Relaxed structures: P42/mnm MgF2(100) on F-43m BN(110)

2 cells of MgF2(100) on 3 of BN(110), with [010] along [1-1-2]; the film is strained by +3.3% and −3.6% in the plane and +0.8% along its normal. The learned potential PET-MAD placed the film on the substrate, for up to three pairs of terminations. DFT then relaxed up to 6 Å on each side of the interface, with the rest of the substrate held and the rest of the film rigid, and the same atoms of each slab alone.

The interface (33 B, 32 F, 16 Mg and 33 N atoms), relaxed in r2SCAN+rVV10:
114
Lattice="2.5531 3.6106 0 -5.1061 3.6106 0 0 0 46.08" pbc="T T F"
N -3.83 2.765 6.948
N -1.277 2.765 6.948
N 1.276 2.765 6.948
B -2.554 3.421 7.167
B 0 3.421 7.167
B -2.554 7.031 7.167
N 0 0.923 8.189
B -1.277 1.801 8.171
N -2.553 4.534 8.189
N 0 4.534 8.189
B -3.83 5.412 8.171
B -1.277 5.412 8.171
N -1.277 2.706 9.496
N 1.276 2.706 9.496
B -2.553 3.607 9.512
B 0 3.607 9.512
N -1.277 6.317 9.496
B -2.553 7.217 9.512
N 0 0.903 10.764
B -1.276 1.805 10.764
B 1.277 1.805 10.764
N -2.553 4.513 10.764
N 0 4.513 10.764
B -1.276 5.416 10.764
B 0 0 12.041
N -3.83 2.708 12.041
N -1.276 2.708 12.041
N 1.276 2.708 12.041
B -2.553 3.611 12.041
B 0 3.611 12.041
N 0 0.903 13.317
B -1.276 1.805 13.317
B 1.277 1.805 13.317
N -2.553 4.513 13.317
N 0 4.513 13.317
B -1.276 5.416 13.317
B 0 0 14.594
N -3.83 2.708 14.594
N -1.276 2.708 14.594
N 1.276 2.708 14.594
B -2.553 3.611 14.594
B 0 3.611 14.594
N 0 0.903 15.87
B -1.276 1.805 15.87
B 1.277 1.805 15.87
N -2.553 4.513 15.87
N 0 4.513 15.87
B -1.276 5.416 15.87
N -3.825 2.708 17.149
N 1.271 2.7 17.131
B -2.554 3.616 17.147
B 0 3.596 17.117
B -2.554 7.212 17.14
N -1.277 2.704 17.151
N -0.009 0.892 18.431
N -2.542 4.529 18.425
N -0.001 4.532 18.444
B -3.837 5.387 18.441
B -1.269 1.785 18.452
B -1.275 5.435 18.482
B 0.014 3.411 19.425
N 1.243 2.718 19.644
B -2.546 3.578 19.632
B -2.58 7.09 19.601
N -1.261 2.744 19.728
N -3.813 2.757 19.711
F -2.478 4.421 20.886
F -0.142 0.592 20.974
Mg -0.949 2.098 21.777
Mg -3.741 3.582 21.984
F 0.581 1.573 22.969
F -2.005 3.224 22.972
F 0.53 4.255 23.047
F -1.986 6.041 23.25
Mg 1.41 2.776 24.211
Mg -1.139 4.523 24.203
F -0.321 2.997 25.161
F -2.89 4.782 25.165
F -0.347 0.275 25.595
F -2.89 2.06 25.591
Mg -1.127 1.864 26.541
Mg -3.681 3.669 26.541
F 0.657 1.676 27.435
F -1.896 3.481 27.435
F 0.656 4.382 27.955
F -1.897 6.187 27.955
Mg 1.425 2.766 28.852
Mg -1.128 4.571 28.852
F -0.359 2.954 29.747
F -2.912 4.759 29.747
F 2.193 3.856 30.268
F -0.36 5.661 30.268
Mg -1.127 1.864 31.163
Mg -3.681 3.669 31.163
F 0.657 1.676 32.057
F -1.896 3.481 32.057
F 0.656 4.382 32.577
F -1.897 6.187 32.577
Mg 1.425 2.766 33.473
Mg -1.128 4.571 33.473
F -0.374 2.929 34.352
F -2.927 4.734 34.352
F 2.177 3.827 34.934
F -0.376 5.633 34.934
Mg -1.126 1.864 35.805
Mg -3.679 3.67 35.805
F 0.696 1.73 36.657
F -1.857 3.535 36.657
F 0.726 4.482 37.336
F -1.827 6.288 37.336
Mg 1.39 2.713 38.171
Mg -1.163 4.518 38.171
F -0.243 3.11 39.112
F -2.796 4.915 39.112

The strained slab of P42/mnm MgF2(100) alone (32 F and 16 Mg atoms), relaxed in r2SCAN+rVV10:
48
Lattice="2.5531 3.6106 0 -5.1061 3.6106 0 0 0 32" pbc="T T F"
F -0.22 0.524 6.912
F -2.772 2.329 6.912
Mg -1.131 1.942 7.834
Mg -3.684 3.748 7.834
F 0.759 1.908 8.671
F -1.794 3.713 8.671
F 0.728 4.573 9.349
F -1.825 6.378 9.349
Mg 1.462 2.902 10.194
Mg -1.091 4.708 10.194
F -0.341 3.06 11.07
F -2.894 4.865 11.07
F -0.34 0.355 11.653
F -2.893 2.16 11.653
Mg -1.095 1.996 12.533
Mg -3.648 3.801 12.533
F 0.69 1.808 13.428
F -1.863 3.613 13.428
F 0.688 4.514 13.948
F -1.864 6.319 13.948
Mg 1.458 2.898 14.844
Mg -1.095 4.704 14.844
F -0.326 3.086 15.74
F -2.879 4.891 15.74
F -0.327 0.378 16.26
F -2.88 2.183 16.26
Mg -1.095 1.996 17.155
Mg -3.648 3.801 17.155
F 0.69 1.808 18.049
F -1.863 3.613 18.049
F 0.688 4.514 18.569
F -1.864 6.319 18.569
Mg 1.458 2.898 19.466
Mg -1.095 4.704 19.466
F -0.341 3.061 20.344
F -2.894 4.867 20.344
F -0.344 0.349 20.927
F -2.897 2.154 20.927
Mg -1.093 1.996 21.797
Mg -3.646 3.802 21.797
F 0.728 1.862 22.649
F -1.825 3.667 22.649
F 0.758 4.614 23.328
F -1.795 6.42 23.328
Mg 1.423 2.845 24.163
Mg -1.13 4.65 24.163
F -0.21 3.242 25.104
F -2.763 5.047 25.104
